Relaxed structures from a DFT study of the aqueous cleavage of the In-As bond of InCl2(H2O)-AsH2 (a cluster model of InAs) by HF; 3 further explicit waters

They can include metastable forms and fragments. Learned potentials proposed many of the starting structures.

The reactants' complex (1 As, 2 Cl, 1 F, 11 H, 1 In and 4 O atoms, singlet), relaxed in B3LYP-D4 in a continuum of water:
20
pbc="F F F"
O 0.435 -1.367 0.133
In 1.669 0.136 1.218
Cl 1.709 1.928 -0.504
Cl 3.807 -0.975 0.83
As 0.442 0.662 3.434
F -1.359 0.233 -3.162
O -2.002 -0.358 0.842
O 0.731 -1.422 -2.508
O -1.427 1.472 -1.102
H 0.557 -1.383 -0.863
H -0.513 -1.144 0.306
H 1.329 -0.299 4.221
H 1.354 1.853 3.715
H -1.403 0.768 -2.28
H -1.851 -0.044 1.751
H -2.865 -0.801 0.855
H 1.557 -0.984 -2.764
H 0.018 -0.839 -2.848
H -1.693 0.852 -0.376
H -0.497 1.713 -0.899

The products' complex (1 As, 2 Cl, 1 F, 11 H, 1 In and 4 O atoms, singlet), relaxed in B3LYP-D4 in a continuum of water:
20
pbc="F F F"
O -1.101 -1.153 1.809
In 0.133 -1.918 0.029
Cl 1.046 -3.625 1.556
Cl 1.551 -2.277 -1.957
As 1.898 2.316 -1.363
F -1.562 -2.909 -0.617
O 1.618 -0.382 0.9
O -0.725 -0.064 -0.982
O -2.7 0.752 0.713
H -1.586 -1.859 2.266
H -1.779 -0.485 1.538
H 1.856 2.452 -2.877
H 3.402 2.52 -1.27
H -0.063 0.644 -1.108
H 2.514 -0.734 1.033
H 1.728 0.397 0.315
H 1.559 3.774 -1.098
H -1.465 0.343 -0.467
H -3.625 0.563 0.486
H -2.7 1.645 1.093

An intermediate (1 As, 2 Cl, 1 F, 11 H, 1 In and 4 O atoms, singlet), relaxed in B3LYP-D4 in a continuum of water:
20
pbc="F F F"
O -1.164 -0.334 1.979
In -1.532 0.488 -1.971
Cl -2.818 0.327 -4.049
Cl -3.324 0.636 -0.254
As 0.56 1.969 -1.592
F -1.126 -1.586 -1.746
O 1.194 1.088 1.698
O 2.218 -1.224 0.588
O -0.176 -2.153 0.482
H -0.397 0.287 1.965
H -1.851 0.087 1.423
H -0.04 3.129 -2.379
H 1.274 1.393 -2.81
H 0.81 -1.871 0.485
H 1.125 1.652 0.903
H 1.611 1.642 2.376
H -0.632 -1.472 1.115
H 2.812 -1.715 1.177
H -0.551 -1.96 -0.452
H 2.008 -0.382 1.06

An intermediate (1 As, 2 Cl, 1 F, 11 H, 1 In and 4 O atoms, singlet), relaxed in B3LYP-D4 in a continuum of water:
20
pbc="F F F"
O -0.939 1.211 -0.484
In -0.429 -1.001 -0.995
Cl 0.316 -3.369 -1.156
Cl -1.475 -0.666 -3.229
As -2.786 -1.547 0.291
F 1.433 -0.242 -1.606
O 0.478 -0.933 1.152
O 2.864 1.642 -0.49
O 0.944 1.711 1.373
H -0.32 1.56 0.209
H -0.837 1.799 -1.25
H -2.726 -1.74 1.78
H -3.513 -2.792 -0.135
H 3.715 1.26 -0.226
H 1.306 -1.436 1.215
H 0.71 -0.001 1.404
H -3.877 -0.519 0.175
H 2.373 0.905 -0.941
H 1.756 1.816 0.807
H 1.009 2.342 2.105

An intermediate (1 As, 2 Cl, 1 F, 11 H, 1 In and 4 O atoms, singlet), relaxed in B3LYP-D4 in a continuum of water:
20
pbc="F F F"
O -0.93 1.238 -0.467
In -0.451 -0.962 -1.062
Cl 0.268 -3.327 -1.343
Cl -1.543 -0.537 -3.256
As -2.763 -1.49 0.303
F 1.404 -0.18 -1.67
O 0.511 -1.017 1.062
O 2.844 1.619 -0.424
O 0.928 1.613 1.444
H -0.32 1.537 0.258
H -0.789 1.855 -1.202
H -2.827 -1.002 1.723
H -3.151 -2.932 0.474
H 3.689 1.213 -0.181
H 1.363 -1.482 1.06
H 0.71 -0.095 1.374
H -4.031 -0.912 -0.261
H 2.348 0.916 -0.923
H 1.74 1.742 0.883
H 0.999 2.203 2.209

A reactant or product on its own (2 Cl, 1 F, 2 H, 1 In and 1 O atoms, singlet), relaxed in B3LYP-D4 in a continuum of water:
7
pbc="F F F"
O 0.262 0.024 -1.345
In 0.01 0.06 0.84
F 0.099 2.059 1.064
Cl 1.932 -1.054 1.667
Cl -2.126 -0.831 1.355
H 0.181 -0.859 -1.752
H -0.358 0.601 -1.829
